Relaxed structures from a DFT study of W substituting for Si at the coincidence interface of tetragonal WSi2(110) with N-terminated TiN(111)

They can include metastable forms and reference structures, such as a clean host or a free molecule. Learned potentials proposed many of the starting structures, and made any amorphous part.

A periodic cell (N36Si51Ti27W27), relaxed in r2SCAN with the first 30 atoms held:
141
Lattice="9.0291 0 0 4.4596 7.8509 0 0.211 0.8546 23.8092" pbc="T T T"
Ti 1.488 0.871 19.346
Ti 7.527 0.857 19.289
Ti 6.018 3.502 19.304
Ti 9.008 3.496 19.255
Ti 4.458 6.132 19.273
Ti 7.488 6.1 19.286
Ti 10.525 6.139 19.298
Ti 4.536 0.872 19.383
Ti 3.003 3.52 19.427
N 1.38 2.684 20.333
N 7.472 7.735 20.333
N 4.603 2.68 20.39
N 3.004 5.223 20.354
N 8.992 5.24 20.44
N 4.514 7.879 20.362
N 10.48 7.886 20.368
N 7.53 2.649 20.507
N 6.009 5.255 20.503
W 7.517 4.397 21.996
Si 5.136 3.008 22.128
Si 9.947 2.996 22.067
Si 9.708 5.662 22.109
Si 7.502 7.181 22.072
Si 7.518 1.8 22.158
Si 5.261 5.669 22.156
W 2.986 4.462 22.406
W 5.163 8.274 22.364
W 9.798 8.267 22.392
Si 12.005 7.001 22.517
Si 2.984 1.752 22.559
Si 8.38 4.164 0.606
Si 6.174 0.268 0.749
W 8.418 1.569 0.731
Si 6.184 2.885 0.666
Si 10.659 2.893 0.743
W 6.143 5.478 0.732
Si 8.402 6.773 0.739
Si 1.647 0.245 0.815
W 3.929 1.572 0.804
Si 3.903 4.171 0.753
W 10.642 5.482 0.809
Si 3.889 6.806 0.787
Si 2.805 0.92 3.022
Si 7.317 0.925 2.991
Si 5.04 2.221 3.026
Si 9.532 2.217 3.004
W 2.77 3.522 3.029
W 7.284 3.528 3.004
Si 5.034 4.84 2.989
Si 9.531 4.834 3.012
Si 7.258 6.131 2.997
Si 11.759 6.132 3.018
W 4.997 7.451 3.03
W 9.512 7.457 3.031
Si 1.657 0.256 5.276
Si 6.175 0.255 5.274
W 3.913 1.57 5.29
W 8.423 1.569 5.28
Si 1.65 2.877 5.285
Si 6.175 2.88 5.277
Si 3.878 4.174 5.276
Si 8.399 4.175 5.273
W 6.141 5.488 5.269
W 10.654 5.484 5.289
Si 3.875 6.804 5.288
Si 8.408 6.808 5.28
Si 5.009 4.834 7.518
Si 7.282 6.163 7.484
W 4.99 7.471 7.522
W 9.523 7.455 7.541
Si 2.792 0.913 7.571
Si 7.275 0.898 7.593
Si 5.035 2.202 7.557
Si 9.546 2.222 7.55
W 2.755 3.516 7.573
W 7.297 3.524 7.55
Si 9.536 4.833 7.601
Si 11.757 6.136 7.565
W 6.107 5.521 9.626
Si 3.861 6.808 9.737
Si 8.388 6.813 9.748
W 3.946 1.542 9.837
W 8.417 1.524 9.782
Si 6.162 2.828 9.757
Si 3.917 4.177 9.808
Si 6.107 8.062 9.836
Si 1.706 2.774 9.906
Si 8.277 4.277 9.866
W 10.653 5.482 9.872
W 10.661 8.078 10.596
Si 5.315 4.956 11.773
W 9.364 3.493 11.942
W 3.015 3.593 12.074
Si 8.209 1.176 12.181
Si 4.221 0.969 12.271
Si 10.471 6.005 12.281
N 10.262 7.793 12.809
N 7.656 2.546 13.198
N 9.124 5.233 13.174
N 11.866 5.387 13.248
N 4.473 2.457 13.26
N 1.544 2.578 13.337
N 5.974 5.23 13.315
N 7.555 7.941 13.292
N 4.384 7.952 13.307
Ti 7.54 4.328 14.248
Ti 6.018 7.063 14.264
Ti 4.443 4.324 14.38
Ti 2.934 1.785 14.501
Ti 6.032 1.819 14.454
Ti 10.555 4.329 14.51
Ti 8.935 6.958 14.456
Ti 12.089 6.958 14.486
Ti 9.13 1.791 14.556
N 4.543 0.87 15.638
N 7.517 0.884 15.626
N 6.02 3.5 15.575
N 8.992 3.538 15.648
N 4.484 6.124 15.589
N 7.485 6.112 15.562
N 1.535 0.838 15.67
N 3.033 3.511 15.687
N 10.507 6.138 15.659
Ti 7.515 2.625 16.839
Ti 6.014 5.247 16.761
Ti 8.986 5.252 16.812
Ti 1.536 2.628 16.884
Ti 4.51 2.618 16.866
Ti 2.968 5.248 16.874
Ti 4.462 7.879 16.868
Ti 7.491 7.866 16.852
Ti 10.513 7.863 16.88
N 7.487 4.38 18.048
N 5.992 6.969 18.038
N 3.025 1.756 18.11
N 6.026 1.765 18.071
N 9.026 1.762 18.067
N 4.513 4.372 18.06
N 10.514 4.378 18.07
N 8.989 6.982 18.056
N 12.006 6.988 18.101

A periodic cell (N36Si51Ti27W27), relaxed in r2SCAN with the first 30 atoms held:
141
Lattice="9.0291 0 0 4.4596 7.8509 0 0.211 0.8546 23.8092" pbc="T T T"
Ti 1.488 0.871 19.346
Ti 7.527 0.857 19.289
Ti 6.018 3.502 19.304
Ti 9.008 3.496 19.255
Ti 4.458 6.132 19.273
Ti 7.488 6.1 19.286
Ti 10.525 6.139 19.298
Ti 4.536 0.872 19.383
Ti 3.003 3.52 19.427
N 1.38 2.684 20.333
N 7.472 7.735 20.333
N 4.603 2.68 20.39
N 3.004 5.223 20.354
N 8.992 5.24 20.44
N 4.514 7.879 20.362
N 10.48 7.886 20.368
N 7.53 2.649 20.507
N 6.009 5.255 20.503
W 7.517 4.397 21.996
Si 5.136 3.008 22.128
Si 9.947 2.996 22.067
Si 9.708 5.662 22.109
Si 7.502 7.181 22.072
Si 7.518 1.8 22.158
Si 5.261 5.669 22.156
W 2.986 4.462 22.406
W 5.163 8.274 22.364
W 9.798 8.267 22.392
Si 12.005 7.001 22.517
Si 2.984 1.752 22.559
Si 8.385 4.164 0.61
W 8.422 1.568 0.734
Si 1.635 2.894 0.748
Si 6.189 2.885 0.675
W 6.147 5.478 0.734
Si 8.407 6.773 0.744
Si 1.652 0.245 0.819
Si 6.178 0.268 0.752
W 3.932 1.572 0.806
Si 3.906 4.171 0.757
W 10.647 5.483 0.813
Si 3.893 6.805 0.791
Si 2.812 0.92 3.031
Si 7.324 0.924 2.999
Si 5.046 2.221 3.033
Si 9.541 2.218 3.01
W 2.778 3.522 3.034
W 7.291 3.529 3.009
Si 5.042 4.84 2.996
Si 9.539 4.834 3.021
Si 7.265 6.13 3.003
Si 11.767 6.132 3.026
W 5.006 7.451 3.036
W 9.519 7.458 3.035
Si 1.668 0.257 5.292
Si 6.183 0.253 5.287
W 3.924 1.573 5.298
W 8.435 1.57 5.285
Si 1.662 2.878 5.298
Si 6.183 2.881 5.282
Si 3.89 4.175 5.29
Si 8.41 4.175 5.291
W 6.154 5.49 5.282
W 10.667 5.485 5.296
Si 3.888 6.803 5.297
Si 8.415 6.807 5.279
Si 5.026 4.837 7.535
Si 7.295 6.166 7.507
W 9.529 7.447 7.546
W 4.996 7.471 7.536
Si 2.806 0.914 7.59
Si 7.312 0.907 7.575
Si 5.048 2.211 7.581
Si 9.558 2.219 7.569
W 2.77 3.52 7.586
W 7.306 3.517 7.563
Si 9.553 4.834 7.607
Si 11.78 6.137 7.586
W 6.126 5.519 9.641
W 3.959 1.534 9.832
W 8.455 1.557 9.8
Si 3.918 4.186 9.821
Si 8.319 4.293 9.834
Si 3.915 6.833 9.85
Si 8.387 6.814 9.848
Si 6.137 8.066 9.834
Si 10.658 8.085 9.838
Si 1.717 2.761 9.947
Si 6.188 2.869 9.853
W 10.642 5.492 9.88
Si 5.328 4.94 11.785
W 9.302 3.449 11.972
W 3.018 3.607 12.095
Si 4.277 0.908 12.242
W 7.703 0.985 12.224
Si 10.42 6.061 12.242
N 10.311 7.81 12.909
N 4.47 2.446 13.237
N 7.592 2.675 13.18
N 9.119 5.234 13.173
N 11.845 5.387 13.218
N 4.46 7.895 13.229
N 1.537 2.591 13.298
N 5.973 5.232 13.328
N 7.588 7.935 13.308
Ti 7.531 4.333 14.26
Ti 5.91 7.077 14.257
Ti 6.037 1.805 14.424
Ti 9.104 1.792 14.448
Ti 4.439 4.335 14.373
Ti 12.03 6.96 14.431
Ti 2.937 1.766 14.457
Ti 10.545 4.352 14.516
Ti 8.919 6.985 14.507
N 4.53 0.886 15.646
N 7.519 0.891 15.614
N 6.011 3.508 15.585
N 9.003 3.522 15.648
N 4.479 6.118 15.591
N 7.486 6.105 15.588
N 1.525 0.856 15.657
N 3.025 3.505 15.669
N 10.5 6.132 15.663
Ti 7.515 2.633 16.832
Ti 9.005 5.239 16.843
Ti 6.032 5.265 16.783
Ti 4.454 7.886 16.849
Ti 1.519 2.624 16.867
Ti 4.495 2.62 16.869
Ti 2.98 5.258 16.859
Ti 7.495 7.859 16.87
Ti 10.5 7.857 16.877
N 5.977 6.978 18.035
N 3.018 1.758 18.1
N 6.024 1.763 18.067
N 9.022 1.76 18.058
N 4.51 4.37 18.056
N 7.485 4.377 18.05
N 10.522 4.373 18.065
N 8.986 6.983 18.06
N 12.009 6.993 18.095

A periodic cell (N36Si51Ti27W27), relaxed in r2SCAN with the first 30 atoms held:
141
Lattice="9.0291 0 0 4.4596 7.8509 0 0.211 0.8546 23.8092" pbc="T T T"
Ti 1.488 0.871 19.346
Ti 7.527 0.857 19.289
Ti 6.018 3.502 19.304
Ti 9.008 3.496 19.255
Ti 4.458 6.132 19.273
Ti 7.488 6.1 19.286
Ti 10.525 6.139 19.298
Ti 4.536 0.872 19.383
Ti 3.003 3.52 19.427
N 1.38 2.684 20.333
N 7.472 7.735 20.333
N 4.603 2.68 20.39
N 3.004 5.223 20.354
N 8.992 5.24 20.44
N 4.514 7.879 20.362
N 10.48 7.886 20.368
N 7.53 2.649 20.507
N 6.009 5.255 20.503
W 7.517 4.397 21.996
Si 5.136 3.008 22.128
Si 9.947 2.996 22.067
Si 9.708 5.662 22.109
Si 7.502 7.181 22.072
Si 7.518 1.8 22.158
Si 5.261 5.669 22.156
W 2.986 4.462 22.406
W 5.163 8.274 22.364
W 9.798 8.267 22.392
Si 12.005 7.001 22.517
Si 2.984 1.752 22.559
Si 8.374 4.177 0.605
Si 6.167 0.28 0.747
W 8.41 1.582 0.728
Si 6.177 2.899 0.666
Si 10.651 2.906 0.742
W 6.136 5.493 0.729
Si 8.396 6.786 0.739
Si 1.639 0.26 0.814
W 3.921 1.586 0.801
Si 3.896 4.184 0.754
W 10.635 5.495 0.809
Si 3.88 6.819 0.788
Si 2.789 0.943 3.02
Si 7.302 0.948 2.991
Si 5.026 2.245 3.023
Si 9.519 2.241 3.001
W 2.757 3.545 3.027
W 7.271 3.552 2.999
Si 5.021 4.864 2.988
Si 9.517 4.858 3.014
Si 7.245 6.154 2.995
Si 11.744 6.155 3.018
W 4.983 7.474 3.027
W 9.498 7.482 3.027
Si 1.636 0.289 5.278
Si 6.15 0.286 5.279
W 3.894 1.603 5.285
W 8.401 1.604 5.272
Si 1.627 2.913 5.282
Si 6.154 2.916 5.271
Si 3.859 4.21 5.274
Si 8.38 4.211 5.281
W 6.125 5.523 5.266
W 10.632 5.522 5.289
Si 3.853 6.835 5.284
Si 8.383 6.84 5.27
Si 5.012 2.263 7.546
W 7.274 3.562 7.548
Si 4.988 4.886 7.51
Si 7.259 6.21 7.501
W 4.952 7.518 7.511
Si 2.76 0.953 7.551
Si 7.266 0.953 7.558
Si 9.517 2.266 7.554
W 2.728 3.571 7.556
Si 9.508 4.879 7.611
Si 11.735 6.178 7.581
W 9.485 7.495 7.556
W 6.081 5.572 9.616
W 3.892 1.619 9.773
W 8.398 1.578 9.789
Si 6.151 2.923 9.8
Si 3.881 4.253 9.785
Si 3.856 6.874 9.802
Si 6.074 8.111 9.797
Si 1.657 2.819 9.883
Si 8.262 4.332 9.881
W 10.62 5.536 9.881
Si 8.335 6.88 9.895
Si 10.589 8.133 9.873
Si 5.319 4.959 11.76
W 3.029 3.537 12.023
W 9.383 3.527 11.959
W 4.429 0.913 12.249
Si 8.255 1.174 12.156
Si 10.569 6.034 12.279
N 10.506 7.699 13.098
N 7.675 2.53 13.197
N 9.168 5.247 13.174
N 7.51 7.873 13.212
N 1.554 2.583 13.33
N 4.5 2.586 13.287
N 5.977 5.199 13.309
N 2.9 5.296 13.27
N 4.414 7.952 13.302
Ti 7.54 4.316 14.228
Ti 6.066 7.063 14.267
Ti 6.041 1.733 14.399
Ti 2.96 1.766 14.439
Ti 4.482 4.291 14.434
Ti 8.983 6.93 14.437
Ti 12.044 6.991 14.423
Ti 10.554 4.316 14.516
Ti 9.124 1.762 14.564
N 4.546 0.861 15.631
N 7.535 0.873 15.635
N 6.039 3.487 15.588
N 9.005 3.522 15.643
N 4.485 6.106 15.6
N 7.485 6.08 15.576
N 1.544 0.84 15.673
N 3.025 3.489 15.696
N 10.516 6.112 15.68
Ti 7.516 2.633 16.833
Ti 8.982 5.242 16.81
Ti 6.024 5.263 16.79
Ti 7.492 7.859 16.845
Ti 1.555 2.607 16.876
Ti 4.519 2.616 16.871
Ti 2.978 5.25 16.888
Ti 4.463 7.837 16.873
Ti 10.532 7.854 16.881
N 7.493 4.37 18.05
N 6.003 6.973 18.041
N 3.033 1.749 18.104
N 6.029 1.758 18.072
N 9.029 1.758 18.056
N 4.516 4.365 18.057
N 10.512 4.366 18.064
N 8.994 6.979 18.056
N 12.006 6.984 18.101

A periodic cell (N36Si51Ti27W27), relaxed in r2SCAN with the first 30 atoms held:
141
Lattice="9.0291 0 0 4.4596 7.8509 0 0.211 0.8546 23.8092" pbc="T T T"
Ti 1.488 0.871 19.346
Ti 7.527 0.857 19.289
Ti 6.018 3.502 19.304
Ti 9.008 3.496 19.255
Ti 4.458 6.132 19.273
Ti 7.488 6.1 19.286
Ti 10.525 6.139 19.298
Ti 4.536 0.872 19.383
Ti 3.003 3.52 19.427
N 1.38 2.684 20.333
N 7.472 7.735 20.333
N 4.603 2.68 20.39
N 3.004 5.223 20.354
N 8.992 5.24 20.44
N 4.514 7.879 20.362
N 10.48 7.886 20.368
N 7.53 2.649 20.507
N 6.009 5.255 20.503
W 7.517 4.397 21.996
Si 5.136 3.008 22.128
Si 9.947 2.996 22.067
Si 9.708 5.662 22.109
Si 7.502 7.181 22.072
Si 7.518 1.8 22.158
Si 5.261 5.669 22.156
W 2.986 4.462 22.406
W 5.163 8.274 22.364
W 9.798 8.267 22.392
Si 12.005 7.001 22.517
Si 2.984 1.752 22.559
Si 8.383 4.173 0.615
W 8.42 1.578 0.742
Si 6.187 2.895 0.681
W 6.145 5.487 0.743
Si 1.65 0.254 0.825
Si 6.175 0.275 0.757
W 3.93 1.58 0.812
Si 10.663 2.902 0.753
Si 3.905 4.179 0.762
W 10.646 5.492 0.82
Si 3.891 6.815 0.796
Si 8.405 6.782 0.75
Si 2.809 0.937 3.041
Si 7.322 0.94 3.006
Si 5.042 2.237 3.043
Si 9.54 2.236 3.018
W 2.777 3.539 3.046
W 7.29 3.545 3.024
Si 5.039 4.857 3.008
Si 9.538 4.852 3.034
Si 7.262 6.146 3.015
Si 11.765 6.148 3.037
W 5.003 7.467 3.047
W 9.516 7.474 3.046
Si 1.665 0.281 5.304
Si 6.176 0.276 5.292
W 3.917 1.599 5.316
W 8.435 1.591 5.303
Si 1.664 2.908 5.314
Si 6.177 2.908 5.292
Si 3.89 4.203 5.312
Si 8.408 4.202 5.302
W 6.148 5.518 5.305
W 10.666 5.51 5.312
Si 3.887 6.826 5.315
Si 8.406 6.83 5.301
Si 2.802 0.943 7.611
Si 7.301 0.948 7.554
Si 5.042 2.248 7.592
Si 9.568 2.258 7.573
W 2.783 3.563 7.626
W 7.305 3.552 7.56
Si 5.031 4.878 7.588
Si 9.55 4.871 7.628
Si 7.268 6.186 7.556
Si 11.78 6.163 7.614
W 4.998 7.499 7.57
W 9.52 7.479 7.556
W 6.105 5.55 9.746
W 3.945 1.551 9.85
W 8.42 1.634 9.775
Si 6.203 2.921 9.843
Si 8.388 6.839 9.828
Si 12.859 6.983 9.821
Si 10.624 8.155 9.816
Si 1.692 2.817 9.924
Si 4.016 4.147 9.907
Si 8.287 4.329 9.859
W 10.64 5.575 9.905
Si 6.115 8.096 9.907
W 4.521 5.804 11.92
W 9.323 3.511 11.984
Si 8.136 1.181 12.11
W 2.959 3.549 12.068
Si 4.319 0.911 12.267
Si 10.373 6.146 12.255
N 10.249 7.801 12.989
N 4.314 7.801 13.12
N 4.452 2.457 13.24
N 7.643 2.511 13.196
N 5.967 5.266 13.185
N 9.105 5.258 13.181
N 11.851 5.376 13.189
N 1.514 2.554 13.313
N 7.566 7.93 13.289
Ti 7.388 4.41 14.172
Ti 6.037 7.035 14.218
Ti 4.453 4.304 14.34
Ti 6.022 1.799 14.418
Ti 2.921 1.768 14.47
Ti 9.102 1.781 14.544
Ti 10.539 4.325 14.491
Ti 8.928 6.944 14.488
Ti 12.027 6.978 14.51
N 4.529 0.867 15.642
N 7.51 0.87 15.605
N 6.016 3.497 15.559
N 9.014 3.505 15.63
N 4.47 6.11 15.571
N 7.456 6.091 15.562
N 1.522 0.834 15.655
N 3.019 3.496 15.672
N 10.499 6.118 15.656
Ti 7.513 2.603 16.814
Ti 6.003 5.237 16.757
Ti 8.979 5.227 16.811
Ti 7.469 7.853 16.845
Ti 1.548 2.607 16.898
Ti 4.508 2.62 16.851
Ti 2.954 5.231 16.868
Ti 4.462 7.87 16.852
Ti 10.51 7.857 16.878
N 7.479 4.371 18.044
N 5.985 6.963 18.036
N 3.024 1.75 18.104
N 6.022 1.764 18.065
N 9.024 1.756 18.059
N 4.505 4.367 18.055
N 10.51 4.368 18.067
N 8.983 6.972 18.051
N 12.002 6.984 18.096

A periodic cell (N36Si51Ti27W27), relaxed in r2SCAN with the first 30 atoms held:
141
Lattice="9.0291 0 0 4.4596 7.8509 0 0.211 0.8546 23.8092" pbc="T T T"
Ti 1.488 0.871 19.346
Ti 7.527 0.857 19.289
Ti 6.018 3.502 19.304
Ti 9.008 3.496 19.255
Ti 4.458 6.132 19.273
Ti 7.488 6.1 19.286
Ti 10.525 6.139 19.298
Ti 4.536 0.872 19.383
Ti 3.003 3.52 19.427
N 1.38 2.684 20.333
N 7.472 7.735 20.333
N 4.603 2.68 20.39
N 3.004 5.223 20.354
N 8.992 5.24 20.44
N 4.514 7.879 20.362
N 10.48 7.886 20.368
N 7.53 2.649 20.507
N 6.009 5.255 20.503
W 7.517 4.397 21.996
Si 5.136 3.008 22.128
Si 9.947 2.996 22.067
Si 9.708 5.662 22.109
Si 7.502 7.181 22.072
Si 7.518 1.8 22.158
Si 5.261 5.669 22.156
W 2.986 4.462 22.406
W 5.163 8.274 22.364
W 9.798 8.267 22.392
Si 12.005 7.001 22.517
Si 2.984 1.752 22.559
Si 8.385 4.158 0.604
Si 6.179 0.261 0.746
W 8.423 1.562 0.726
Si 1.635 2.887 0.741
Si 6.189 2.879 0.665
W 6.148 5.472 0.725
Si 8.407 6.767 0.737
Si 1.653 0.239 0.813
W 3.933 1.566 0.8
Si 3.908 4.165 0.751
W 10.647 5.476 0.806
Si 3.894 6.799 0.786
Si 2.813 0.909 3.02
Si 7.325 0.912 2.989
Si 5.047 2.209 3.023
Si 9.542 2.206 2.998
W 2.779 3.51 3.024
W 7.292 3.516 2.996
Si 5.043 4.829 2.985
Si 9.538 4.822 3.007
Si 7.266 6.119 2.991
Si 11.768 6.121 3.012
W 5.007 7.44 3.024
W 9.52 7.447 3.024
Si 1.672 0.24 5.278
Si 6.183 0.237 5.274
W 3.925 1.555 5.288
W 8.434 1.552 5.27
Si 1.662 2.86 5.278
Si 6.182 2.863 5.269
Si 3.892 4.158 5.268
Si 8.409 4.157 5.272
W 6.157 5.472 5.262
W 10.667 5.469 5.278
Si 3.891 6.786 5.277
Si 8.416 6.79 5.264
W 7.31 3.489 7.542
Si 5.032 4.815 7.506
Si 7.3 6.144 7.492
Si 11.787 6.118 7.545
W 9.531 7.426 7.539
W 5.005 7.455 7.51
Si 2.809 0.887 7.579
Si 7.312 0.886 7.554
Si 5.048 2.188 7.575
Si 9.564 2.196 7.552
W 2.774 3.495 7.557
Si 9.548 4.81 7.565
W 6.133 5.489 9.611
W 3.963 1.516 9.834
W 8.45 1.501 9.792
Si 6.198 2.831 9.831
Si 3.939 4.157 9.778
Si 8.307 4.238 9.811
W 10.668 5.452 9.796
Si 3.918 6.792 9.774
Si 6.129 8.026 9.842
Si 1.719 2.735 9.883
Si 8.394 6.784 9.852
Si 10.653 8.036 9.861
Si 5.354 4.912 11.759
W 9.392 3.557 11.924
W 3.031 3.574 12.019
Si 8.187 1.184 12.16
Si 4.318 0.988 12.27
W 10.544 6.073 12.298
N 10.302 7.999 13.022
N 7.69 2.565 13.177
N 9.018 5.229 13.176
N 4.445 2.528 13.283
N 1.536 2.599 13.318
N 5.965 5.223 13.316
N 2.998 5.286 13.297
N 4.375 7.962 13.291
N 7.587 7.959 13.288
Ti 7.559 4.337 14.252
Ti 6.029 7.055 14.251
Ti 5.995 1.752 14.436
Ti 4.428 4.381 14.441
Ti 12.034 7.012 14.434
Ti 2.923 1.79 14.466
Ti 10.532 4.35 14.501
Ti 8.958 6.984 14.465
Ti 9.107 1.784 14.556
N 7.515 0.896 15.633
N 6.017 3.507 15.593
N 4.488 6.137 15.603
N 7.467 6.114 15.572
N 1.532 0.848 15.66
N 4.527 0.889 15.659
N 3.014 3.498 15.699
N 8.996 3.526 15.659
N 10.505 6.141 15.668
Ti 7.508 2.645 16.84
Ti 6.026 5.248 16.796
Ti 8.969 5.252 16.821
Ti 4.46 7.86 16.85
Ti 7.482 7.872 16.843
Ti 1.524 2.64 16.882
Ti 4.508 2.624 16.886
Ti 2.965 5.258 16.876
Ti 10.516 7.872 16.882
N 5.987 6.98 18.038
N 3.018 1.76 18.103
N 6.021 1.768 18.072
N 9.026 1.756 18.058
N 4.507 4.376 18.06
N 7.488 4.381 18.058
N 10.511 4.381 18.069
N 8.99 6.988 18.059
N 12.002 6.992 18.103

A periodic cell (N36Si51Ti27W27), relaxed in r2SCAN with the first 30 atoms held:
141
Lattice="9.0291 0 0 4.4596 7.8509 0 0.211 0.8546 23.8092" pbc="T T T"
Ti 1.488 0.871 19.346
Ti 7.527 0.857 19.289
Ti 6.018 3.502 19.304
Ti 9.008 3.496 19.255
Ti 4.458 6.132 19.273
Ti 7.488 6.1 19.286
Ti 10.525 6.139 19.298
Ti 4.536 0.872 19.383
Ti 3.003 3.52 19.427
N 1.38 2.684 20.333
N 7.472 7.735 20.333
N 4.603 2.68 20.39
N 3.004 5.223 20.354
N 8.992 5.24 20.44
N 4.514 7.879 20.362
N 10.48 7.886 20.368
N 7.53 2.649 20.507
N 6.009 5.255 20.503
W 7.517 4.397 21.996
Si 5.136 3.008 22.128
Si 9.947 2.996 22.067
Si 9.708 5.662 22.109
Si 7.502 7.181 22.072
Si 7.518 1.8 22.158
Si 5.261 5.669 22.156
W 2.986 4.462 22.406
W 5.163 8.274 22.364
W 9.798 8.267 22.392
Si 12.005 7.001 22.517
Si 2.984 1.752 22.559
Si 8.389 4.164 0.609
W 8.427 1.568 0.734
Si 1.64 2.893 0.748
Si 6.193 2.885 0.672
W 6.151 5.478 0.734
Si 8.411 6.774 0.743
Si 1.657 0.245 0.818
Si 6.182 0.267 0.75
W 3.937 1.572 0.805
Si 3.911 4.171 0.754
W 10.652 5.483 0.813
Si 3.897 6.805 0.791
Si 2.823 0.921 3.033
Si 7.332 0.924 2.997
Si 5.055 2.221 3.031
Si 9.549 2.218 3.005
W 2.786 3.522 3.033
W 7.3 3.527 3.011
Si 5.05 4.839 2.995
Si 9.546 4.833 3.022
Si 7.274 6.129 2.999
Si 11.775 6.131 3.023
W 5.013 7.451 3.035
W 9.528 7.458 3.033
Si 1.681 0.256 5.289
Si 6.192 0.257 5.287
W 3.937 1.574 5.301
W 8.446 1.572 5.286
Si 1.673 2.877 5.283
Si 6.194 2.88 5.287
Si 3.904 4.171 5.289
Si 8.419 4.175 5.3
W 6.168 5.487 5.276
W 10.678 5.486 5.293
Si 3.901 6.801 5.286
Si 8.426 6.807 5.271
Si 5.048 4.833 7.522
Si 7.306 6.161 7.51
W 9.54 7.446 7.547
W 5.023 7.477 7.525
Si 2.827 0.918 7.565
Si 7.327 0.918 7.555
Si 5.093 2.232 7.637
Si 9.586 2.223 7.569
W 2.788 3.52 7.582
W 7.315 3.506 7.577
Si 9.566 4.832 7.592
Si 11.797 6.133 7.577
W 6.132 5.538 9.629
W 8.492 1.501 9.776
Si 3.951 4.201 9.759
Si 8.326 4.262 9.785
Si 3.933 6.804 9.82
Si 8.411 6.823 9.839
Si 6.136 8.058 9.833
Si 10.702 8.097 9.756
W 4.009 1.546 9.857
W 10.647 5.499 9.88
Si 1.736 2.764 9.952
W 6.222 2.893 10.534
Si 5.387 4.861 11.807
W 9.325 3.468 11.978
Si 8.227 1.137 12.127
W 3.13 3.574 12.084
Si 4.346 0.858 12.291
Si 10.443 6.093 12.262
N 10.255 7.759 12.986
N 7.563 2.536 13.085
N 9.114 5.239 13.174
N 11.84 5.37 13.229
N 4.479 2.415 13.274
N 1.56 2.615 13.277
N 4.368 7.944 13.296
N 7.561 7.924 13.298
N 5.982 5.258 13.36
Ti 7.541 4.336 14.233
Ti 6.018 7.059 14.26
Ti 4.438 4.334 14.37
Ti 2.925 1.783 14.466
Ti 6.024 1.785 14.471
Ti 9.106 1.792 14.515
Ti 10.536 4.346 14.51
Ti 8.928 6.941 14.49
Ti 12.056 6.953 14.452
N 4.524 0.869 15.649
N 7.513 0.878 15.62
N 6.011 3.492 15.578
N 8.982 3.529 15.634
N 4.464 6.126 15.586
N 7.459 6.099 15.577
N 1.517 0.852 15.657
N 3.029 3.508 15.674
N 10.502 6.129 15.663
Ti 7.517 2.626 16.835
Ti 6.005 5.244 16.768
Ti 8.968 5.24 16.819
Ti 1.522 2.628 16.874
Ti 4.497 2.614 16.872
Ti 2.96 5.241 16.872
Ti 4.448 7.888 16.851
Ti 7.481 7.868 16.854
Ti 10.505 7.859 16.879
N 5.981 6.971 18.034
N 3.015 1.757 18.105
N 6.022 1.764 18.068
N 9.021 1.762 18.063
N 4.504 4.369 18.061
N 7.477 4.376 18.051
N 10.51 4.376 18.069
N 8.981 6.981 18.056
N 12.006 6.987 18.096
